Relaxed point defects in Nd2Pd2O7 (Fd-3m)

Each is one defect in a periodic cell, named by the atoms that it adds and removes. Nearby atoms may have rearranged, and its site needn't be the most stable one. Unless it was free, the lattice is the bulk crystal's, which may come from another functional.

One O vacancy (Nd16O55Pd16, charge +2), loosely relaxed in r2SCAN:
87
Lattice="0 10.392 0 -10.392 0 0 0 0 10.392" pbc="T T T"
Nd -10.371 0.009 0.006
Pd -2.584 2.594 0.001
Nd -5.186 5.192 0.001
Pd -7.794 7.806 0.005
Nd -2.558 7.778 0.018
O -1.29 3.894 0.847
O -6.51 9.167 0.855
O -8.995 1.298 1.297
O -1.713 1.297 1.297
O -3.9 3.472 1.304
O -9.111 4.353 1.291
O -6.925 6.495 1.297
O -3.892 6.496 1.295
O -0.853 6.492 1.299
O -9.112 8.641 1.303
O -3.902 9.523 1.291
O -6.505 3.828 1.749
O -1.289 9.093 1.752
Pd -2.583 0.001 2.594
Nd -10.373 2.587 2.587
Pd -7.793 5.182 2.59
Nd -2.561 5.213 2.577
Nd -5.186 7.797 2.59
Pd -0.008 7.771 2.607
Pd -5.164 2.682 2.683
Nd -7.984 10.28 2.707
O -9.08 6.483 3.447
O -3.902 1.304 3.465
O -6.51 1.741 3.821
O -1.29 0.844 3.895
O -8.66 3.887 3.888
O -4.302 3.93 3.929
O -1.293 3.881 3.881
O -6.492 6.042 3.889
O -1.299 6.921 3.902
O -9.565 9.044 3.943
O -6.503 9.092 3.894
O -3.457 9.096 3.891
O -9.111 1.291 4.345
O -3.897 6.496 4.331
Nd -5.186 0.004 5.19
Pd -7.794 2.589 5.18
Nd -2.558 2.577 5.212
Pd -5.2 5.196 5.196
Nd 0.001 5.197 5.194
Nd -7.775 7.768 5.219
Pd -2.601 7.791 5.195
Pd -0.008 10.38 5.215
O -6.493 3.889 6.045
O -1.298 9.085 6.067
O -6.925 1.298 6.492
O -3.892 1.299 6.492
O -0.852 1.295 6.495
O -9.079 3.453 6.483
O -3.899 4.337 6.497
O -9.091 6.492 6.494
O -6.024 6.493 6.492
O -1.742 6.493 6.492
O -3.897 8.655 6.49
O -9.08 9.54 6.504
O -1.299 3.901 6.924
O -6.492 9.097 6.946
Pd -7.792 0.005 7.806
Nd -2.56 0.018 7.774
Nd -5.186 2.592 7.796
Pd -0.007 2.607 7.77
Nd -7.772 5.215 7.771
Pd -2.6 5.195 7.791
Pd -5.2 7.789 7.788
Nd 0.001 7.792 7.79
O -9.108 1.306 8.635
O -3.899 6.49 8.649
O -9.564 3.945 9.042
O -1.289 1.749 9.094
O -6.5 3.893 9.095
O -3.455 3.891 9.097
O -1.299 6.062 9.085
O -6.493 6.943 9.097
O -8.66 9.099 9.099
O -4.301 9.056 9.056
O -1.292 9.107 9.105
O -6.505 0.847 9.16
O -3.899 1.29 9.515
O -9.079 6.503 9.533
Nd -7.982 2.71 10.281
Pd -5.164 10.302 10.303
Pd -0.007 5.216 10.38

One Nd vacancy (Nd15O56Pd16, charge -3), loosely relaxed in r2SCAN:
87
Lattice="0 10.392 0 -10.392 0 0 0 0 10.392" pbc="T T T"
Nd -2.468 7.923 0.083
O -1.335 3.932 0.849
O -6.459 9.057 0.849
O -9.116 1.278 1.271
O -6.081 1.288 1.283
O -3.926 3.479 1.309
O -9.104 4.31 1.283
O -6.912 6.466 1.308
O -3.879 6.514 1.285
O -0.843 6.462 1.334
O -3.93 9.549 1.334
O -1.865 1.379 1.375
O -9.013 8.527 1.373
O -6.512 3.879 1.717
O -1.374 9.017 1.869
Nd -0.082 2.474 2.47
Nd -7.919 10.31 2.469
Pd -2.627 0 2.628
Pd -5.231 2.592 2.588
Pd -7.8 5.161 2.588
Nd -2.6 5.197 2.596
Pd -10.39 7.764 2.626
Nd -5.195 7.792 2.597
O -3.926 1.311 3.469
O -9.081 6.465 3.47
O -1.333 0.846 3.928
O -6.515 1.713 3.873
O -8.678 3.877 3.873
O -4.353 3.895 3.893
O -1.289 3.882 3.881
O -6.497 6.038 3.893
O -1.31 6.914 3.925
O -9.545 9.057 3.928
O -6.508 9.104 3.881
O -3.478 9.081 3.925
O -9.104 1.288 4.303
O -3.894 6.498 4.347
Nd -5.193 0.003 5.194
Pd 0.001 0 5.193
Pd -7.798 2.593 5.156
Nd -2.598 2.597 5.195
Nd -10.39 5.197 5.194
Pd -5.195 5.197 5.194
Nd -7.792 7.794 5.194
Pd -2.589 7.803 5.229
O -6.495 3.896 6.042
O -1.285 9.106 6.086
O -6.911 1.314 6.461
O -3.879 1.29 6.508
O -0.842 1.336 6.459
O -9.077 3.479 6.462
O -3.892 4.356 6.494
O -9.101 6.512 6.507
O -6.035 6.5 6.495
O -1.711 6.518 6.513
O -3.874 8.68 6.514
O -9.055 9.548 6.459
O -1.307 3.929 6.917
O -6.462 9.085 6.917
Pd -7.762 0.002 7.759
Pd -10.39 2.631 7.76
Nd -5.192 2.6 7.789
Nd -7.791 5.2 7.79
Pd -2.589 5.234 7.798
Pd -5.159 7.804 7.799
Nd -2.47 0.084 7.918
Nd -10.306 7.921 7.917
O -9.016 1.375 8.519
O -3.877 6.515 8.669
O -1.376 1.866 9.013
O -8.524 9.016 9.012
O -6.459 0.845 9.053
O -9.545 3.932 9.053
O -6.51 3.881 9.101
O -3.477 3.929 9.078
O -1.285 6.084 9.104
O -6.462 6.913 9.078
O -4.307 9.107 9.105
O -1.272 9.118 9.114
O -3.928 1.337 9.54
O -9.054 6.463 9.54
Nd -7.92 2.471 10.303
Pd -5.195 0.001 10.39
Pd -2.627 2.631 10.389
Pd -10.391 5.196 10.389
Nd -5.194 5.197 10.39
Pd -7.76 7.765 10.388

One Nd vacancy (Nd15O56Pd16, charge -2, atomic moments summing to 0.9 μB), loosely relaxed in r2SCAN:
87
Lattice="0 10.392 0 -10.392 0 0 0 0 10.392" pbc="T T T"
Nd -2.479 7.913 0.061
O -1.33 3.928 0.848
O -6.463 9.062 0.848
O -9.152 1.238 1.236
O -6.08 1.289 1.284
O -3.924 3.472 1.302
O -9.103 4.312 1.284
O -6.919 6.467 1.302
O -3.875 6.515 1.28
O -0.839 6.466 1.329
O -3.926 9.552 1.328
O -1.888 1.412 1.409
O -8.98 8.502 1.409
O -6.512 3.88 1.723
O -1.401 8.991 1.891
Nd -0.053 2.483 2.479
Nd -7.909 10.336 2.479
Pd -2.622 0.001 2.624
Pd -5.229 2.593 2.59
Pd -7.799 5.162 2.59
Nd -2.601 5.198 2.594
Nd -5.193 7.79 2.593
Pd 0.001 7.77 2.625
O -3.924 1.304 3.461
O -9.088 6.468 3.46
O -1.328 0.846 3.926
O -6.514 1.716 3.875
O -8.676 3.878 3.876
O -4.351 3.894 3.891
O -1.285 3.881 3.878
O -6.498 6.041 3.891
O -1.304 6.92 3.922
O -9.546 9.064 3.926
O -6.511 9.105 3.878
O -3.471 9.088 3.921
O -9.103 1.289 4.304
O -3.892 6.499 4.346
Nd -5.193 0.003 5.195
Pd 0 0 5.193
Pd -7.798 2.593 5.159
Nd -2.599 2.598 5.195
Nd -10.388 5.2 5.195
Pd -5.196 5.196 5.193
Nd -7.795 7.793 5.196
Pd -2.588 7.803 5.225
O -6.497 3.895 6.044
O -1.286 9.106 6.085
O -6.92 1.307 6.465
O -3.877 1.288 6.508
O -0.841 1.331 6.462
O -9.084 3.472 6.465
O -3.89 4.357 6.496
O -9.104 6.515 6.51
O -6.035 6.501 6.496
O -1.716 6.517 6.512
O -3.875 8.676 6.511
O -9.06 9.552 6.462
O -1.3 3.926 6.923
O -6.465 9.091 6.923
Pd -7.764 0 7.765
Pd -10.39 2.627 7.764
Nd -5.189 2.599 7.788
Nd -7.792 5.202 7.789
Pd -2.587 5.229 7.8
Pd -5.161 7.804 7.799
Nd -2.483 0.061 7.905
Nd -10.331 7.909 7.906
O -8.987 1.404 8.494
O -3.877 6.514 8.661
O -1.408 1.892 8.979
O -8.5 8.982 8.979
O -6.462 0.846 9.059
O -9.547 3.929 9.059
O -6.512 3.879 9.104
O -3.471 3.927 9.086
O -1.286 6.086 9.104
O -6.465 6.921 9.085
O -4.306 9.105 9.103
O -1.237 9.155 9.149
O -3.926 1.331 9.542
O -9.06 6.465 9.542
Nd -7.912 2.48 10.329
Pd -5.196 -0.001 10.389
Pd -2.623 2.626 10.389
Nd -5.193 5.199 10.391
Pd 0 5.196 10.39
Pd -7.766 7.768 10.39

One Pd vacancy (Nd16O56Pd15, charge -4), loosely relaxed in r2SCAN:
87
Lattice="0 10.392 0 -10.392 0 0 0 0 10.392" pbc="T T T"
Pd -5.195 0 0
Nd 0 -0.001 0
Nd -7.784 2.608 0.005
Pd -2.595 2.595 0
Pd -10.391 5.197 0.001
Nd -5.196 5.195 0
Pd -7.797 7.797 0
O -1.31 3.902 0.864
O -6.488 9.08 0.864
O -3.916 3.444 1.249
O -6.947 6.476 1.249
O -9.097 1.292 1.294
O -6.115 1.278 1.281
O -1.723 1.297 1.296
O -9.114 4.274 1.281
O -3.898 6.493 1.281
O -0.857 6.492 1.308
O -9.094 8.668 1.296
O -3.899 9.534 1.308
O -6.481 3.911 1.74
O -1.294 9.098 1.729
Nd -7.782 0.002 2.609
Pd -2.595 0.001 2.595
Nd -10.387 2.606 2.609
Pd -5.16 2.58 2.579
Pd -7.813 5.232 2.578
Pd -10.391 7.797 2.595
Nd -2.702 5.195 2.705
Nd -5.196 7.687 2.707
O -3.917 1.25 3.438
O -9.143 6.474 3.439
O -4.231 3.798 3.795
O -6.596 6.16 3.796
O -1.311 0.857 3.904
O -6.481 1.733 3.911
O -8.657 3.91 3.911
O -1.28 3.899 3.901
O -1.248 6.948 3.916
O -9.534 9.08 3.904
O -6.49 9.11 3.901
O -3.443 9.142 3.916
O -3.794 6.596 4.233
O -9.111 1.279 4.275
Pd -10.391 0 5.196
Nd -5.195 -0.001 5.196
Pd -7.812 2.578 5.232
Nd -2.705 2.707 5.195
Nd 0.001 5.195 5.196
Nd -7.686 7.689 5.195
Pd -2.578 7.813 5.16
O -1.278 9.112 6.117
O -6.595 3.794 6.16
O -6.947 1.249 6.476
O -3.898 1.281 6.491
O -0.857 1.312 6.489
O -9.141 3.444 6.476
O -9.11 6.492 6.492
O -1.732 6.482 6.481
O -3.909 8.659 6.481
O -9.079 9.534 6.489
O -3.797 4.231 6.597
O -6.159 6.596 6.595
O -1.249 3.918 6.955
O -6.473 9.143 6.955
Nd -5.196 2.704 7.689
Nd -7.684 5.196 7.687
Pd -7.797 0 7.797
Pd 0.001 2.595 7.797
Pd -2.58 5.162 7.812
Pd -5.23 7.812 7.812
Nd -0.005 7.785 7.786
Nd -2.605 10.387 7.784
O -9.097 1.294 8.664
O -3.91 6.481 8.655
O -6.491 0.856 9.085
O -1.296 1.724 9.096
O -9.535 3.901 9.084
O -6.492 3.899 9.112
O -3.442 3.916 9.143
O -1.277 6.115 9.111
O -6.475 6.949 9.142
O -8.667 9.095 9.096
O -4.276 9.114 9.111
O -1.292 9.099 9.099
O -3.901 1.311 9.528
O -9.08 6.489 9.528
Nd -2.606 7.786 10.386

One Pd vacancy (Nd16O56Pd15, charge -3, atomic moments summing to 0.9 μB), loosely relaxed in r2SCAN:
87
Lattice="0 10.392 0 -10.392 0 0 0 0 10.392" pbc="T T T"
Pd -5.195 0 0
Nd 0 -0.001 -0.001
Nd -7.785 2.608 0.002
Pd -2.594 2.593 0.001
Pd -10.39 5.196 0.001
Nd -5.195 5.195 -0.001
Pd -7.798 7.797 0.002
O -1.308 3.9 0.863
O -6.49 9.083 0.862
O -9.095 1.296 1.295
O -6.103 1.281 1.283
O -1.724 1.297 1.296
O -3.912 3.445 1.254
O -9.11 4.291 1.287
O -6.944 6.478 1.255
O -3.897 6.492 1.285
O -0.857 6.492 1.307
O -9.094 8.667 1.297
O -3.899 9.535 1.306
O -6.479 3.909 1.742
O -1.294 9.096 1.731
Nd -7.784 0.003 2.606
Pd -2.594 0 2.593
Nd -10.389 2.606 2.608
Pd -5.163 2.579 2.582
Pd -7.803 5.226 2.583
Pd -10.39 7.797 2.594
Nd -2.676 5.189 2.678
Nd -5.199 7.714 2.679
O -3.914 1.253 3.44
O -9.135 6.478 3.44
O -4.23 3.796 3.792
O -6.592 6.157 3.801
O -1.308 0.856 3.901
O -6.482 1.739 3.911
O -8.653 3.91 3.911
O -1.281 3.9 3.901
O -1.255 6.946 3.913
O -9.535 9.084 3.901
O -6.493 9.109 3.901
O -3.446 9.138 3.913
O -3.791 6.598 4.231
O -9.106 1.283 4.288
Pd -10.391 0.001 5.197
Nd -5.197 -0.001 5.195
Pd -7.813 2.582 5.226
Nd -2.683 2.685 5.195
Nd 0 5.196 5.195
Nd -7.712 7.714 5.196
Pd -2.583 7.812 5.167
O -1.283 9.107 6.102
O -6.598 3.791 6.162
O -6.945 1.255 6.479
O -3.899 1.282 6.491
O -0.857 1.309 6.49
O -9.137 3.448 6.479
O -9.109 6.493 6.492
O -1.737 6.483 6.481
O -3.91 8.655 6.482
O -9.084 9.535 6.492
O -3.798 4.232 6.597
O -6.161 6.597 6.595
O -1.253 3.914 6.952
O -6.477 9.137 6.954
Nd -5.191 2.678 7.715
Nd -7.712 5.199 7.714
Pd -7.798 0 7.798
Pd 0.001 2.594 7.797
Pd -2.581 5.164 7.808
Pd -5.225 7.806 7.811
Nd -0.004 7.786 7.788
Nd -2.603 10.388 7.786
O -9.096 1.296 8.662
O -3.909 6.48 8.651
O -6.491 0.856 9.085
O -1.296 1.726 9.095
O -9.535 3.9 9.085
O -6.491 3.899 9.106
O -3.443 3.913 9.137
O -1.281 6.102 9.109
O -6.478 6.946 9.139
O -8.665 9.094 9.096
O -4.29 9.111 9.106
O -1.295 9.097 9.097
O -3.9 1.309 9.527
O -9.082 6.49 9.528
Nd -2.604 7.788 10.388

One interstitial Pd atom (Nd16O56Pd17, charge +4), relaxed in r2SCAN:
89
Lattice="0 10.392 0 -10.392 0 0 0 0 10.392" pbc="T T T"
O -1.299 3.897 0.836
O -6.494 9.091 0.836
O -6.01 1.242 1.232
O -3.84 3.419 1.239
O -9.149 4.382 1.232
O -6.973 6.551 1.239
O -9.076 1.316 1.309
O -1.723 1.295 1.289
O -3.915 6.477 1.312
O -0.869 6.497 1.292
O -9.097 8.669 1.289
O -3.895 9.522 1.292
O -1.301 9.091 1.718
O -6.5 3.891 1.866
Pd -5.012 2.417 2.41
Pd -7.977 5.38 2.409
Nd -0.062 2.563 2.555
Nd -2.535 5.231 2.557
Pd -0.027 7.823 2.577
Nd -5.16 7.856 2.559
Nd -7.827 10.33 2.553
Pd -2.569 10.365 2.577
O -3.834 1.243 3.408
O -9.149 6.558 3.407
O -1.295 0.836 3.891
O -6.497 1.861 3.891
O -8.531 3.898 3.891
Pd -6.5 3.892 3.896
O -4.471 3.889 3.895
O -1.298 3.896 3.894
O -6.495 5.921 3.901
O -1.3 6.954 3.892
O -9.556 9.098 3.89
O -6.496 9.093 3.894
O -3.438 9.092 3.892
O -9.149 1.242 4.377
O -3.841 6.55 4.37
Nd -2.53 2.561 5.23
Nd -0.063 5.237 5.226
Pd -2.57 7.821 5.208
Nd -7.833 7.864 5.231
Nd -5.156 10.331 5.225
Pd -0.029 10.363 5.21
Pd -7.981 2.411 5.379
Pd -5.013 5.38 5.373
O -6.498 3.896 5.927
O -1.3 9.091 6.078
O -6.979 1.243 6.548
O -3.912 1.316 6.473
O -0.871 1.29 6.499
O -9.15 3.413 6.547
O -3.835 4.382 6.547
O -9.076 6.48 6.473
O -1.723 6.5 6.494
O -6.011 6.558 6.547
O -3.892 8.669 6.494
O -9.102 9.522 6.499
O -1.294 3.899 6.955
O -6.492 9.098 6.955
Pd -0.029 2.579 7.819
Pd -2.57 5.213 7.817
Pd -5.178 7.822 7.816
Nd -0.006 7.798 7.796
Pd -7.812 10.363 7.819
Nd -2.593 10.385 7.795
Nd -5.155 2.564 7.852
Nd -7.829 5.235 7.851
O -9.102 1.29 8.66
O -3.895 6.497 8.659
O -6.492 0.835 9.085
O -1.3 1.712 9.09
O -9.557 3.899 9.084
O -6.496 3.896 9.087
O -3.437 3.898 9.09
O -1.301 6.071 9.09
O -6.494 6.954 9.089
O -8.68 9.092 9.09
O -4.32 9.091 9.09
O -1.303 9.089 9.092
O -3.891 1.294 9.512
O -9.097 6.5 9.512
Nd -7.831 2.559 10.319
Nd -5.161 5.232 10.325
Pd -2.57 2.581 10.36
Pd -0.027 5.213 10.359
Pd -7.81 7.822 10.359
Nd -2.595 7.798 10.384
Pd -5.179 10.364 10.359
Nd -0.007 10.386 10.382

One interstitial Pd atom (Nd16O56Pd17, charge +3, atomic moments summing to 0.9 μB), loosely relaxed in r2SCAN:
89
Lattice="0 10.392 0 -10.392 0 0 0 0 10.392" pbc="T T T"
O -1.299 3.897 0.835
O -6.495 9.093 0.835
O -6.034 1.232 1.231
O -3.831 3.442 1.236
O -9.16 4.358 1.232
O -6.948 6.562 1.236
O -9.082 1.31 1.309
O -1.722 1.298 1.291
O -3.908 6.483 1.31
O -0.87 6.494 1.293
O -9.093 8.67 1.291
O -3.897 9.522 1.294
O -1.3 9.092 1.715
O -6.5 3.892 1.865
Pd -5.016 2.42 2.413
Pd -7.973 5.376 2.412
Nd -0.056 2.57 2.557
Nd -2.541 5.226 2.557
Pd -0.025 7.82 2.576
Nd -5.165 7.85 2.558
Nd -7.821 10.335 2.556
Pd -2.572 10.367 2.577
O -3.836 1.243 3.413
O -9.149 6.556 3.413
O -1.296 0.834 3.891
O -6.493 1.85 3.891
O -8.543 3.9 3.891
Pd -6.502 3.891 3.896
O -4.458 3.892 3.896
O -1.299 3.897 3.891
O -6.496 5.933 3.9
O -1.3 6.955 3.892
O -9.557 9.096 3.891
O -6.494 9.093 3.892
O -3.438 9.092 3.893
O -9.149 1.244 4.369
O -3.841 6.549 4.364
Nd -2.535 2.568 5.226
Nd -0.058 5.227 5.223
Pd -2.572 7.819 5.208
Nd -7.825 7.857 5.227
Nd -5.165 10.335 5.225
Pd -0.026 10.366 5.209
Pd -7.98 2.413 5.379
Pd -5.017 5.375 5.371
O -6.496 3.896 5.929
O -1.3 9.092 6.08
O -3.905 1.31 6.473
O -0.872 1.296 6.495
O -9.164 3.441 6.549
O -3.826 4.36 6.548
O -9.083 6.485 6.473
O -1.722 6.496 6.493
O -6.034 6.567 6.549
O -3.896 8.669 6.492
O -9.096 9.519 6.496
O -6.949 1.228 6.551
O -1.298 3.898 6.956
O -6.494 9.094 6.956
Nd -5.16 2.564 7.845
Pd -0.029 2.586 7.818
Nd -7.827 5.231 7.845
Pd -2.57 5.207 7.817
Pd -5.185 7.822 7.817
Nd -0.008 7.801 7.802
Pd -7.806 10.363 7.818
Nd -2.591 10.384 7.801
O -9.095 1.297 8.658
O -3.899 6.494 8.656
O -6.493 0.834 9.087
O -1.3 1.706 9.09
O -9.557 3.898 9.086
O -6.494 3.897 9.087
O -3.438 3.897 9.089
O -1.3 6.082 9.09
O -6.495 6.954 9.089
O -8.686 9.092 9.09
O -4.31 9.091 9.09
O -1.302 9.09 9.092
O -3.896 1.299 9.513
O -9.092 6.495 9.513
Nd -7.829 2.562 10.326
Nd -5.162 5.231 10.331
Pd -2.571 2.587 10.361
Pd -0.027 5.207 10.36
Pd -7.805 7.821 10.361
Nd -2.594 7.799 10.38
Pd -5.184 10.364 10.36
Nd -0.007 10.385 10.377

O in place of one Nd atom (Nd15O57Pd16, charge +1), loosely relaxed in r2SCAN:
88
Lattice="0 10.392 0 -10.392 0 0 0 0 10.392" pbc="T T T"
Pd -2.612 2.61 0.003
Pd -7.781 7.783 0.002
Nd -2.495 7.897 0.043
O -10.149 0.21 0.203
O -1.312 3.906 0.856
O -6.486 9.081 0.858
O -9.392 0.993 0.997
O -6.125 1.292 1.291
O -3.92 3.454 1.283
O -9.101 4.266 1.291
O -6.94 6.473 1.283
O -3.888 6.504 1.279
O -0.842 6.476 1.319
O -3.916 9.55 1.319
O -1.862 1.389 1.381
O -9.005 8.528 1.379
O -6.521 3.872 1.726
O -1.323 9.07 1.861
Pd -2.609 0.003 2.608
Pd -5.229 2.588 2.584
Nd -0.056 2.557 2.557
Pd -7.806 5.162 2.585
Nd -2.612 5.203 2.59
Pd -10.391 7.785 2.607
Nd -5.188 7.78 2.59
Nd -7.83 10.339 2.563
O -3.924 1.287 3.442
O -9.106 6.469 3.441
O -1.272 3.854 3.85
O -1.312 0.853 3.905
O -6.52 1.721 3.87
O -8.671 3.871 3.869
O -4.348 3.887 3.883
O -6.506 6.044 3.883
O -1.298 6.938 3.9
O -9.539 9.081 3.904
O -6.536 9.119 3.853
O -3.454 9.093 3.901
O -9.1 1.293 4.262
O -3.893 6.498 4.346
Pd -0.001 0 5.188
Pd -7.805 2.587 5.162
Nd -2.613 2.594 5.201
Pd -5.199 5.193 5.19
Nd -0.014 5.208 5.204
Nd -7.799 7.779 5.2
Pd -2.586 7.806 5.218
Nd -5.181 10.377 5.207
O -6.506 3.885 6.048
O -1.285 9.108 6.072
O -6.942 1.284 6.469
O -3.892 1.286 6.5
O -0.844 1.321 6.475
O -9.107 3.451 6.469
O -3.892 4.355 6.498
O -9.106 6.5 6.5
O -6.037 6.5 6.498
O -1.724 6.509 6.507
O -3.882 8.666 6.509
O -9.071 9.549 6.475
O -1.298 3.905 6.945
O -6.487 9.094 6.946
Pd -7.784 0.004 7.785
Pd -10.389 2.607 7.784
Nd -5.191 2.595 7.778
Nd -7.797 5.2 7.778
Pd -2.583 5.223 7.805
Pd -5.17 7.809 7.807
Nd -2.503 0.039 7.888
Nd -10.355 7.887 7.885
O -9.02 1.372 8.533
O -3.879 6.513 8.654
O -6.488 0.855 9.081
O -1.34 1.867 9.06
O -9.539 3.904 9.08
O -6.536 3.856 9.12
O -3.453 3.904 9.093
O -1.283 6.071 9.107
O -6.489 6.938 9.094
O -8.526 9.054 9.061
O -4.32 9.109 9.108
O -1.253 9.137 9.131
O -3.918 1.322 9.541
O -9.069 6.475 9.542
Nd -7.83 2.563 10.338
Pd -5.204 0 10.391
Nd -5.181 5.21 10.371
Pd 0.001 5.189 10.39

O in place of one Nd atom (Nd15O57Pd16, charge -1, atomic moments summing to 1.8 μB), loosely relaxed in r2SCAN:
88
Lattice="0 10.392 0 -10.392 0 0 0 0 10.392" pbc="T T T"
Nd -5.244 5.158 0.018
O -1.341 3.944 0.843
O -6.458 9.061 0.844
O -0.517 9.885 0.861
O -9.155 1.247 1.285
O -6.087 1.289 1.277
O -3.947 3.486 1.3
O -9.113 4.314 1.277
O -6.916 6.454 1.299
O -3.902 6.5 1.284
O -0.842 6.514 1.293
O -3.888 9.559 1.293
O -1.931 1.463 1.425
O -8.939 8.472 1.424
O -6.547 3.854 1.734
O -1.176 9.225 1.805
Nd -0.033 2.542 2.522
Nd -7.859 10.371 2.521
Pd -2.687 0.076 2.634
Pd -5.247 2.595 2.585
Pd -7.807 5.154 2.585
Nd -2.608 5.194 2.597
Pd -10.325 7.715 2.633
Nd -5.207 7.793 2.598
O -3.964 1.301 3.482
O -9.1 6.438 3.481
O -1.344 0.876 3.919
O -6.521 1.717 3.879
O -8.685 3.88 3.879
O -4.367 3.893 3.888
O -1.303 3.897 3.891
O -6.508 6.035 3.888
O -1.317 6.934 3.885
O -9.524 9.058 3.918
O -6.504 9.099 3.891
O -3.467 9.084 3.886
O -9.111 1.29 4.311
O -3.898 6.502 4.341
Pd -7.808 2.594 5.166
Nd -2.604 2.614 5.207
Pd -5.204 5.197 5.19
Nd -0.033 5.196 5.232
Nd -7.787 7.796 5.207
Pd -2.594 7.807 5.223
Nd -5.205 10.369 5.232
Pd -0.009 10.391 5.197
O -6.505 3.896 6.039
O -1.294 9.107 6.089
O -6.93 1.309 6.468
O -3.882 1.289 6.515
O -0.851 1.329 6.463
O -9.092 3.47 6.468
O -3.911 4.35 6.494
O -9.112 6.518 6.514
O -6.051 6.491 6.494
O -1.733 6.524 6.51
O -3.876 8.668 6.51
O -9.072 9.549 6.462
O -1.325 3.921 6.92
O -6.48 9.077 6.921
Pd -7.779 0.001 7.764
Nd -5.215 2.6 7.792
Pd -0.008 2.622 7.765
Nd -7.801 5.186 7.792
Pd -2.607 5.22 7.784
Pd -5.181 7.795 7.785
Nd -2.475 0.095 7.913
Nd -10.306 7.925 7.911
O -9.083 1.317 8.532
O -3.905 6.496 8.659
O -1.372 1.867 9.043
O -8.534 9.03 9.043
O -6.479 0.841 9.057
O -9.56 3.923 9.056
O -6.542 3.859 9.113
O -3.477 3.921 9.079
O -1.29 6.07 9.075
O -6.48 6.925 9.079
O -4.331 9.111 9.077
O -1.298 9.102 9.158
O -3.931 1.337 9.533
O -9.064 6.47 9.532
Nd -7.96 2.442 10.278
Nd -2.621 7.78 10.289
Pd -5.2 0.001 10.383
Pd -2.638 2.64 10.384
Pd -0.008 5.202 10.382
Pd -7.762 7.764 10.384

O in place of one Nd atom (Nd15O57Pd16, charge -3), loosely relaxed in r2SCAN:
88
Lattice="0 10.392 0 -10.392 0 0 0 0 10.392" pbc="T T T"
Nd -2.49 7.902 0.051
O -1.355 3.91 0.831
O -6.48 9.036 0.833
O -9.34 1.048 1.046
O -6.058 1.254 1.249
O -9.138 4.335 1.249
O -1.871 1.304 1.302
O -3.933 3.454 1.298
O -0.869 6.443 1.314
O -6.936 6.456 1.295
O -3.9 6.491 1.258
O -9.081 8.519 1.311
O -3.948 9.523 1.314
O -6.497 3.894 1.692
O -8.461 1.935 1.928
O -1.42 8.971 1.861
Nd -0.169 2.473 2.473
Nd -7.915 10.229 2.476
Pd -5.246 2.57 2.568
Pd -7.822 5.145 2.567
Nd -2.627 5.189 2.581
Pd -0.02 7.742 2.607
Nd -5.203 7.764 2.579
Pd -2.649 10.37 2.606
O -3.934 1.297 3.446
O -9.094 6.456 3.446
O -1.354 0.827 3.91
O -6.501 1.686 3.889
O -8.704 3.891 3.89
O -4.375 3.875 3.875
O -1.321 3.859 3.858
O -6.516 6.017 3.875
O -1.325 6.89 3.914
O -9.565 9.037 3.91
O -6.532 9.069 3.86
O -3.501 9.065 3.912
O -9.139 1.252 4.327
O -3.915 6.476 4.323
Pd -7.822 2.569 5.143
Nd -2.625 2.582 5.188
Pd -5.218 5.173 5.172
Nd -0.015 5.175 5.173
Nd -7.812 7.764 5.188
Pd -2.613 7.778 5.213
Nd -5.214 10.376 5.175
Pd -0.022 10.369 5.19
O -6.514 3.876 6.021
O -1.316 9.076 6.075
O -0.87 1.314 6.442
O -9.078 9.521 6.444
O -6.935 1.297 6.453
O -3.9 1.262 6.489
O -9.091 3.455 6.455
O -3.913 4.331 6.474
O -9.131 6.49 6.488
O -6.061 6.477 6.474
O -1.736 6.495 6.493
O -3.899 8.655 6.491
O -1.322 3.915 6.894
O -6.48 9.067 6.897
Pd -0.02 2.608 7.738
Pd -7.785 10.372 7.74
Nd -5.201 2.584 7.764
Nd -7.809 5.19 7.763
Pd -2.612 5.214 7.777
Pd -5.177 7.779 7.777
Nd -2.493 0.049 7.9
Nd -10.337 7.899 7.899
O -9.078 1.315 8.507
O -3.901 6.491 8.646
O -6.478 0.827 9.033
O -1.424 1.858 8.965
O -9.566 3.913 9.033
O -8.542 8.986 8.984
O -6.532 3.86 9.069
O -3.501 3.915 9.066
O -1.316 6.071 9.077
O -6.479 6.892 9.064
O -4.321 9.076 9.077
O -1.278 9.11 9.109
O -3.949 1.316 9.515
O -9.076 6.446 9.515
Nd -7.917 2.475 10.22
Pd -2.649 2.606 10.369
Nd -5.216 5.175 10.374
Pd -0.022 5.192 10.368
Pd -7.785 7.744 10.37
Pd -5.201 10.37 10.368
